Relaxed structures from a DFT study of Si3H8 adsorbed on Si-terminated tetragonal MoSi2(112) precovered with 12.1 O per nm²

They can include metastable forms and reference structures, such as a clean host or a free molecule. Learned potentials proposed many of the starting structures, and made any amorphous part.

A slab (H8Mo24O15Si63), relaxed in rev-vdW-DF2 with the first 48 atoms held:
110
Lattice="12.8556 0 0 -3.222 9.6417 0 0 0 27.5" pbc="T T F"
Si 3.178 3.18 6
Si 9.606 3.18 6
Si -0.039 6.394 6
Si 6.389 6.394 6
Si 3.172 9.608 6
Si 9.6 9.608 6
Si 5.609 2.397 6.673
Si 12.036 2.397 6.673
Si 2.392 5.611 6.673
Si 8.82 5.611 6.673
Si -0.825 8.825 6.673
Si 5.603 8.825 6.673
Mo 1.581 1.583 7.321
Mo 8.009 1.583 7.321
Mo 4.793 4.797 7.321
Mo 11.22 4.797 7.321
Mo 1.576 8.011 7.321
Mo 8.004 8.011 7.321
Si 3.982 0.769 7.968
Si 10.41 0.769 7.968
Si 0.765 3.983 7.968
Si 7.193 3.983 7.968
Si 3.977 7.197 7.968
Si 10.404 7.197 7.968
Si 3.196 3.199 8.641
Si 9.624 3.199 8.641
Si -0.02 6.413 8.641
Si 6.407 6.413 8.641
Si 3.191 9.627 8.641
Si 9.619 9.627 8.641
Mo 5.597 2.385 9.289
Mo 12.024 2.385 9.289
Mo 2.38 5.599 9.289
Mo 8.808 5.599 9.289
Mo -0.836 8.813 9.289
Mo 5.591 8.813 9.289
Si 1.57 1.571 9.937
Si 7.997 1.571 9.937
Si 4.781 4.785 9.937
Si 11.209 4.785 9.937
Si 1.564 7.999 9.937
Si 7.992 7.999 9.937
Si 4 0.787 10.609
Si 10.428 0.787 10.609
Si 0.784 4.001 10.609
Si 7.212 4.001 10.609
Si 3.995 7.215 10.609
Si 10.423 7.215 10.609
Mo 3.196 3.199 11.183
Mo 9.609 3.179 11.223
Mo -0.021 6.423 11.197
Mo 6.392 6.413 11.188
Mo 3.191 9.619 11.25
Mo 9.613 9.622 11.217
Si 5.591 8.799 11.944
Si 5.566 2.446 11.982
Si 12.02 2.377 12.024
Si 2.422 5.566 11.986
Si 8.774 5.612 12
Si -0.817 8.809 12.134
Si 1.693 1.678 12.522
Si -1.537 4.863 12.496
Si 4.87 4.91 12.531
Si 8.101 8.04 12.53
Si 1.631 8.097 12.549
Si 8.098 1.614 12.589
Mo 0.824 3.99 13.109
Mo 7.2 4.008 13.117
Mo 10.409 7.173 13.121
Mo 10.434 0.715 13.205
Mo 4.059 0.823 13.188
Mo 3.948 7.253 13.21
Si 6.299 0.669 14.235
Si 5.765 8.729 14.469
Si -2.76 9.069 14.545
Si 10.094 2.702 14.59
Si 2.214 5.827 14.551
O 12.308 0.775 14.661
O 9.098 4.028 14.734
O 0.507 5.54 14.69
O 4.055 8.996 14.747
Si -0.018 2.441 14.94
O 3.953 2.648 14.859
O 5.657 7.061 14.871
Si 5.608 3.202 14.977
Si 2.411 3.365 15.036
Si 6.605 5.619 15.011
Si 9.487 5.741 15.016
Si -0.863 6.531 14.992
Si -0.062 9.216 15.147
O 6.332 1.768 15.53
O 11.385 2.973 15.596
O -1.622 9.555 15.636
O 8.027 6.122 15.749
O 2.79 4.824 15.768
O 0.097 7.691 15.77
O 1.293 2.538 15.993
O 5.764 4.523 16.005
O 10.852 5.803 16.016
H 3.986 0.409 16.555
H 2.965 7.461 16.809
H 5.985 9.065 16.815
H 8.163 1.384 17.75
Si 4.422 0.148 18.02
Si 3.087 8.378 17.981
Si 5.127 9.561 17.955
H 4.67 1.526 18.536
H 0.007 9.181 18.671
H 3.007 7.563 19.232
H 5.887 9.318 19.216

A slab (H8Mo24O15Si63), relaxed in rev-vdW-DF2 with the first 48 atoms held:
110
Lattice="12.8556 0 0 -3.222 9.6417 0 0 0 27.5" pbc="T T F"
Si 3.178 3.18 6
Si 9.606 3.18 6
Si -0.039 6.394 6
Si 6.389 6.394 6
Si 3.172 9.608 6
Si 9.6 9.608 6
Si 5.609 2.397 6.673
Si 12.036 2.397 6.673
Si 2.392 5.611 6.673
Si 8.82 5.611 6.673
Si -0.825 8.825 6.673
Si 5.603 8.825 6.673
Mo 1.581 1.583 7.321
Mo 8.009 1.583 7.321
Mo 4.793 4.797 7.321
Mo 11.22 4.797 7.321
Mo 1.576 8.011 7.321
Mo 8.004 8.011 7.321
Si 3.982 0.769 7.968
Si 10.41 0.769 7.968
Si 0.765 3.983 7.968
Si 7.193 3.983 7.968
Si 3.977 7.197 7.968
Si 10.404 7.197 7.968
Si 3.196 3.199 8.641
Si 9.624 3.199 8.641
Si -0.02 6.413 8.641
Si 6.407 6.413 8.641
Si 3.191 9.627 8.641
Si 9.619 9.627 8.641
Mo 5.597 2.385 9.289
Mo 12.024 2.385 9.289
Mo 2.38 5.599 9.289
Mo 8.808 5.599 9.289
Mo -0.836 8.813 9.289
Mo 5.591 8.813 9.289
Si 1.57 1.571 9.937
Si 7.997 1.571 9.937
Si 4.781 4.785 9.937
Si 11.209 4.785 9.937
Si 1.564 7.999 9.937
Si 7.992 7.999 9.937
Si 4 0.787 10.609
Si 10.428 0.787 10.609
Si 0.784 4.001 10.609
Si 7.212 4.001 10.609
Si 3.995 7.215 10.609
Si 10.423 7.215 10.609
Mo 3.197 3.197 11.185
Mo 9.611 3.18 11.218
Mo -0.021 6.422 11.196
Mo 6.391 6.414 11.188
Mo 9.611 9.623 11.217
Mo 3.192 9.621 11.255
Si 5.586 8.802 11.941
Si 5.572 2.438 11.995
Si 12.016 2.377 12.023
Si 2.423 5.563 11.98
Si 8.776 5.613 11.995
Si -0.817 8.807 12.14
Si 1.693 1.676 12.522
Si -1.538 4.862 12.493
Si 4.87 4.909 12.529
Si 8.1 8.042 12.53
Si 1.629 8.096 12.547
Si 8.093 1.624 12.581
Mo 0.825 3.988 13.108
Mo 7.201 4.015 13.113
Mo 10.407 7.172 13.117
Mo 10.43 0.718 13.211
Mo 4.053 0.817 13.203
Mo 3.944 7.251 13.212
Si 6.252 0.616 14.305
Si 5.755 8.715 14.439
Si 2.211 5.827 14.542
Si -2.77 9.06 14.545
Si 10.104 2.702 14.604
O 12.31 0.775 14.655
O 9.111 4.029 14.736
O 0.507 5.539 14.685
O 4.053 8.976 14.773
Si -0.008 2.438 14.937
O 3.962 2.651 14.854
O 5.666 7.059 14.882
Si 5.621 3.202 14.969
Si 2.42 3.368 15.021
Si 6.612 5.618 15.018
Si 9.494 5.74 15.017
Si -0.861 6.534 14.979
Si -0.072 9.237 15.188
O 6.34 1.771 15.53
O 11.401 2.972 15.604
O -1.65 9.531 15.659
O 2.791 4.828 15.759
O 8.036 6.119 15.753
O 0.1 7.691 15.759
O 1.313 2.527 15.985
O 5.773 4.517 16.005
O 10.861 5.807 16.013
H 3.841 0.423 16.594
H 3.46 3.485 18.13
Si 3.938 0.324 18.159
H 5.427 0.287 18.302
H -1.694 7.905 18.334
H 0.494 6.786 18.53
Si -0.315 7.984 18.885
H 1.531 2.224 18.998
Si 3.014 2.332 18.96
H 3.539 2.48 20.352
H -0.384 8.109 20.374

A slab (H8Mo24O15Si63), relaxed in rev-vdW-DF2 with the first 48 atoms held:
110
Lattice="12.8556 0 0 -3.222 9.6417 0 0 0 27.5" pbc="T T F"
Si 3.178 3.18 6
Si 9.606 3.18 6
Si -0.039 6.394 6
Si 6.389 6.394 6
Si 3.172 9.608 6
Si 9.6 9.608 6
Si 5.609 2.397 6.673
Si 12.036 2.397 6.673
Si 2.392 5.611 6.673
Si 8.82 5.611 6.673
Si -0.825 8.825 6.673
Si 5.603 8.825 6.673
Mo 1.581 1.583 7.321
Mo 8.009 1.583 7.321
Mo 4.793 4.797 7.321
Mo 11.22 4.797 7.321
Mo 1.576 8.011 7.321
Mo 8.004 8.011 7.321
Si 3.982 0.769 7.968
Si 10.41 0.769 7.968
Si 0.765 3.983 7.968
Si 7.193 3.983 7.968
Si 3.977 7.197 7.968
Si 10.404 7.197 7.968
Si 3.196 3.199 8.641
Si 9.624 3.199 8.641
Si -0.02 6.413 8.641
Si 6.407 6.413 8.641
Si 3.191 9.627 8.641
Si 9.619 9.627 8.641
Mo 5.597 2.385 9.289
Mo 12.024 2.385 9.289
Mo 2.38 5.599 9.289
Mo 8.808 5.599 9.289
Mo -0.836 8.813 9.289
Mo 5.591 8.813 9.289
Si 1.57 1.571 9.937
Si 7.997 1.571 9.937
Si 4.781 4.785 9.937
Si 11.209 4.785 9.937
Si 1.564 7.999 9.937
Si 7.992 7.999 9.937
Si 4 0.787 10.609
Si 10.428 0.787 10.609
Si 0.784 4.001 10.609
Si 7.212 4.001 10.609
Si 3.995 7.215 10.609
Si 10.423 7.215 10.609
Mo 3.199 3.194 11.188
Mo 9.615 3.189 11.213
Mo -0.023 6.423 11.193
Mo 6.392 6.415 11.19
Mo 3.188 9.62 11.241
Mo 9.613 9.621 11.213
Si 5.572 8.804 11.947
Si 5.588 2.422 12.008
Si 12.014 2.375 12.017
Si 2.42 5.56 11.982
Si 8.78 5.619 12.006
Si -0.834 8.809 12.121
Si 1.687 1.675 12.523
Si -1.539 4.872 12.494
Si 4.866 4.907 12.526
Si 8.102 8.048 12.533
Si 1.63 8.084 12.525
Si 8.088 1.644 12.55
Mo 0.825 3.982 13.105
Mo 7.194 4.021 13.111
Mo 10.41 7.192 13.146
Mo 10.412 0.722 13.21
Mo 4.041 0.801 13.205
Mo 3.939 7.244 13.215
Si 5.738 8.72 14.441
Si 6.117 0.526 14.457
O 12.276 0.8 14.624
Si 10.086 2.698 14.594
Si 2.209 5.801 14.551
O 9.087 4.019 14.731
O 0.5 5.507 14.704
Si -2.951 8.985 14.734
O 3.958 2.636 14.849
O 4.027 8.962 14.785
Si -0.022 2.44 14.922
O 5.664 7.062 14.887
Si -0.292 9.081 14.912
Si 5.616 3.189 14.971
Si 2.416 3.344 15.036
Si 6.597 5.61 15.011
Si 9.474 5.721 15.003
Si -0.869 6.489 14.999
O 6.322 1.753 15.564
O 11.385 2.987 15.585
O 0.077 7.688 15.732
O -1.7 9.515 15.688
O 2.79 4.804 15.767
O 8.022 6.094 15.768
O 1.286 2.518 15.979
O 5.763 4.51 16.001
O 10.83 5.79 16.027
H 8.841 8.449 16.136
H 5.588 9.231 17.138
Si 8.687 8.751 17.657
H 12.279 0.554 17.765
H 6.018 7.01 18.049
Si 6.404 8.447 18.12
H -1.308 7.524 18.422
H 9.683 5.945 18.781
Si 10.138 7.359 18.868
H 6.138 8.985 19.487
H 10 7.832 20.281

A slab (H8Mo24O15Si63), relaxed in rev-vdW-DF2 with the first 48 atoms held:
110
Lattice="12.8556 0 0 -3.222 9.6417 0 0 0 27.5" pbc="T T F"
Si 3.178 3.18 6
Si 9.606 3.18 6
Si -0.039 6.394 6
Si 6.389 6.394 6
Si 3.172 9.608 6
Si 9.6 9.608 6
Si 5.609 2.397 6.673
Si 12.036 2.397 6.673
Si 2.392 5.611 6.673
Si 8.82 5.611 6.673
Si -0.825 8.825 6.673
Si 5.603 8.825 6.673
Mo 1.581 1.583 7.321
Mo 8.009 1.583 7.321
Mo 4.793 4.797 7.321
Mo 11.22 4.797 7.321
Mo 1.576 8.011 7.321
Mo 8.004 8.011 7.321
Si 3.982 0.769 7.968
Si 10.41 0.769 7.968
Si 0.765 3.983 7.968
Si 7.193 3.983 7.968
Si 3.977 7.197 7.968
Si 10.404 7.197 7.968
Si 3.196 3.199 8.641
Si 9.624 3.199 8.641
Si -0.02 6.413 8.641
Si 6.407 6.413 8.641
Si 3.191 9.627 8.641
Si 9.619 9.627 8.641
Mo 5.597 2.385 9.289
Mo 12.024 2.385 9.289
Mo 2.38 5.599 9.289
Mo 8.808 5.599 9.289
Mo -0.836 8.813 9.289
Mo 5.591 8.813 9.289
Si 1.57 1.571 9.937
Si 7.997 1.571 9.937
Si 4.781 4.785 9.937
Si 11.209 4.785 9.937
Si 1.564 7.999 9.937
Si 7.992 7.999 9.937
Si 4 0.787 10.609
Si 10.428 0.787 10.609
Si 0.784 4.001 10.609
Si 7.212 4.001 10.609
Si 3.995 7.215 10.609
Si 10.423 7.215 10.609
Mo 3.196 3.199 11.183
Mo 9.609 3.179 11.223
Mo -0.021 6.423 11.197
Mo 6.392 6.413 11.188
Mo 9.613 9.622 11.217
Mo 3.191 9.619 11.25
Si 5.591 8.799 11.943
Si 5.566 2.446 11.982
Si 12.02 2.377 12.024
Si 2.422 5.566 11.986
Si 8.774 5.612 12
Si -0.817 8.81 12.134
Si 1.693 1.678 12.522
Si -1.537 4.863 12.497
Si 4.87 4.911 12.531
Si 8.101 8.04 12.53
Si 1.631 8.097 12.55
Si 8.097 1.614 12.589
Mo 0.824 3.99 13.109
Mo 7.2 4.009 13.117
Mo 10.409 7.173 13.121
Mo 10.434 0.715 13.206
Mo 4.059 0.823 13.188
Mo 3.947 7.253 13.21
Si 6.299 0.668 14.235
Si 5.765 8.728 14.467
Si -2.761 9.069 14.546
Si 10.094 2.702 14.591
Si 2.214 5.828 14.551
O 12.308 0.776 14.661
O 9.098 4.029 14.734
O 0.507 5.541 14.69
O 4.055 8.995 14.749
Si -0.018 2.442 14.94
O 3.953 2.649 14.858
O 5.658 7.061 14.871
Si 5.608 3.203 14.976
Si 2.411 3.366 15.035
Si 6.605 5.618 15.011
Si 9.488 5.741 15.017
Si -0.863 6.533 14.993
Si -0.062 9.217 15.148
O 6.331 1.769 15.529
O 11.386 2.974 15.597
O -1.623 9.556 15.636
O 8.027 6.122 15.749
O 2.789 4.825 15.768
O 0.098 7.693 15.771
O 1.294 2.539 15.993
O 5.765 4.522 16.005
O 10.852 5.804 16.016
H 3.984 0.416 16.551
H 2.97 7.48 16.842
H 5.998 9.061 16.822
H 8.189 1.409 17.706
Si 5.141 9.591 17.948
Si 4.431 0.188 18.018
Si 3.096 8.418 17.997
H 4.68 1.577 18.503
H 0.021 9.234 18.69
H 5.897 9.373 19.215
H 3.018 7.625 19.263

A slab (H8Mo24O15Si63), relaxed in rev-vdW-DF2 with the first 48 atoms held:
110
Lattice="12.8556 0 0 -3.222 9.6417 0 0 0 27.5" pbc="T T F"
Si 3.178 3.18 6
Si 9.606 3.18 6
Si -0.039 6.394 6
Si 6.389 6.394 6
Si 3.172 9.608 6
Si 9.6 9.608 6
Si 5.609 2.397 6.673
Si 12.036 2.397 6.673
Si 2.392 5.611 6.673
Si 8.82 5.611 6.673
Si -0.825 8.825 6.673
Si 5.603 8.825 6.673
Mo 1.581 1.583 7.321
Mo 8.009 1.583 7.321
Mo 4.793 4.797 7.321
Mo 11.22 4.797 7.321
Mo 1.576 8.011 7.321
Mo 8.004 8.011 7.321
Si 3.982 0.769 7.968
Si 10.41 0.769 7.968
Si 0.765 3.983 7.968
Si 7.193 3.983 7.968
Si 3.977 7.197 7.968
Si 10.404 7.197 7.968
Si 3.196 3.199 8.641
Si 9.624 3.199 8.641
Si -0.02 6.413 8.641
Si 6.407 6.413 8.641
Si 3.191 9.627 8.641
Si 9.619 9.627 8.641
Mo 5.597 2.385 9.289
Mo 12.024 2.385 9.289
Mo 2.38 5.599 9.289
Mo 8.808 5.599 9.289
Mo -0.836 8.813 9.289
Mo 5.591 8.813 9.289
Si 1.57 1.571 9.937
Si 7.997 1.571 9.937
Si 4.781 4.785 9.937
Si 11.209 4.785 9.937
Si 1.564 7.999 9.937
Si 7.992 7.999 9.937
Si 4 0.787 10.609
Si 10.428 0.787 10.609
Si 0.784 4.001 10.609
Si 7.212 4.001 10.609
Si 3.995 7.215 10.609
Si 10.423 7.215 10.609
Mo 3.197 3.197 11.185
Mo 9.611 3.18 11.218
Mo -0.021 6.422 11.196
Mo 6.391 6.414 11.188
Mo 9.611 9.623 11.217
Mo 3.192 9.621 11.255
Si 5.586 8.802 11.941
Si 5.572 2.438 11.995
Si 12.016 2.377 12.023
Si 2.423 5.564 11.98
Si 8.775 5.613 11.995
Si -0.817 8.808 12.14
Si 1.693 1.676 12.522
Si -1.538 4.862 12.493
Si 4.87 4.909 12.529
Si 8.099 8.042 12.53
Si 1.629 8.096 12.547
Si 8.093 1.623 12.581
Mo 0.825 3.988 13.108
Mo 7.201 4.015 13.113
Mo 10.407 7.172 13.117
Mo 10.43 0.718 13.211
Mo 4.053 0.817 13.203
Mo 3.944 7.251 13.212
Si 6.252 0.617 14.304
Si 5.756 8.715 14.439
Si 2.211 5.827 14.543
Si -2.769 9.059 14.547
Si 10.104 2.702 14.604
O 12.311 0.775 14.654
O 9.111 4.029 14.736
O 0.508 5.538 14.685
O 4.053 8.976 14.773
Si -0.009 2.438 14.936
O 3.962 2.651 14.854
O 5.667 7.06 14.882
Si 5.621 3.203 14.97
Si 2.421 3.368 15.021
Si 6.612 5.618 15.018
Si 9.494 5.74 15.017
Si -0.861 6.534 14.978
Si -0.073 9.238 15.189
O 6.341 1.771 15.529
O 11.401 2.972 15.604
O -1.651 9.529 15.663
O 2.791 4.827 15.759
O 8.036 6.119 15.753
O 0.102 7.691 15.757
O 1.313 2.526 15.983
O 5.773 4.517 16.005
O 10.862 5.807 16.013
H 3.84 0.423 16.598
Si 3.928 0.337 18.165
H 3.304 3.474 18.173
H 5.415 0.381 18.321
H -1.607 7.808 18.363
H 0.634 6.787 18.497
Si -0.22 7.943 18.885
H 1.413 2.11 18.969
Si 2.89 2.286 18.968
H 3.375 2.429 20.375
H -0.262 8.047 20.377
